Relaxed surfaces of Ca3Si2Se6 (C2/m)

Miller indices refer to the conventional cell with roughly a = 7.0 Å, b = 12.0 Å, c = 7.4 Å, beta = 104.0°. A slab's termination, or an adsorbate's site, needn't be the most stable one. Unless it was free, the lattice is the bulk crystal's, which may come from another functional.

A (001) slab (12 Ca, 24 Se and 8 Si atoms), relaxed in r2SCAN:
44
Lattice="6.9136 0 0 -0.0967 11.9183 0 0 0 29.9049" pbc="T T F"
Ca 4.584 8.191 8.029
Se 5.854 1.86 9.325
Se 2.304 4.057 9.304
Se 5.547 5.988 9.366
Se 2.246 7.82 9.417
Se 2.116 11.827 9.362
Se 5.755 10.026 9.591
Si 0.087 0.088 10.074
Si 3.335 5.868 10.083
Ca 3.481 1.974 11.055
Ca 0.001 3.908 11.133
Ca 3.302 10.01 11.337
Ca 6.846 7.913 11.373
Si 0.008 0 12.38
Si 3.394 5.929 12.388
Se 1.163 1.896 12.912
Se 4.525 4.065 13.036
Se 4.443 7.865 12.992
Se 4.759 0.052 13.108
Se 1.228 5.871 13.102
Se 0.956 10.038 13.17
Ca 2.237 3.716 14.916
Ca 5.507 9.824 14.989
Se 6.788 3.501 16.735
Se 3.082 1.569 16.797
Se 6.516 7.668 16.803
Se 3.301 5.674 16.912
Se 3.219 9.474 16.869
Se 6.581 11.644 16.993
Si 0.919 1.62 17.524
Si 4.35 7.61 17.517
Ca 0.898 5.626 18.532
Ca 4.442 3.53 18.568
Ca 0.83 9.631 18.772
Ca 4.263 11.565 18.85
Si 0.84 1.533 19.831
Si 4.409 7.671 19.822
Se 1.989 3.513 20.314
Se 5.628 1.713 20.543
Se 5.498 5.719 20.487
Se 2.197 7.551 20.538
Se 5.44 9.482 20.601
Se 1.89 11.68 20.58
Ca 3.16 5.348 21.876

A (11-1) slab (6 Ca, 12 Se and 4 Si atoms), relaxed in r2SCAN:
22
Lattice="6.9136 0 0 2.4814 8.6145 0 0 0 25.2036" pbc="T T F"
Se 2.118 3.817 7.425
Ca 6.769 2.311 8.344
Se 5.463 4.762 9.04
Se 4.472 0.502 9.195
Si 3.246 4.104 9.316
Ca 4.837 7.363 10.274
Si 3.384 2.069 10.401
Se 1.199 1.403 10.78
Se 2.34 5.661 10.766
Ca 6.887 4.052 11.713
Se 4.477 2.506 12.384
Se 5.748 6.497 12.819
Ca 3.339 4.951 13.49
Se 0.971 3.343 14.437
Se 9.026 7.6 14.424
Si 6.841 6.934 14.803
Ca 5.388 1.64 14.93
Si 6.979 4.9 15.887
Se 5.753 8.501 16.009
Se 4.762 4.241 16.164
Ca 3.456 6.692 16.86
Se 8.108 5.186 17.779
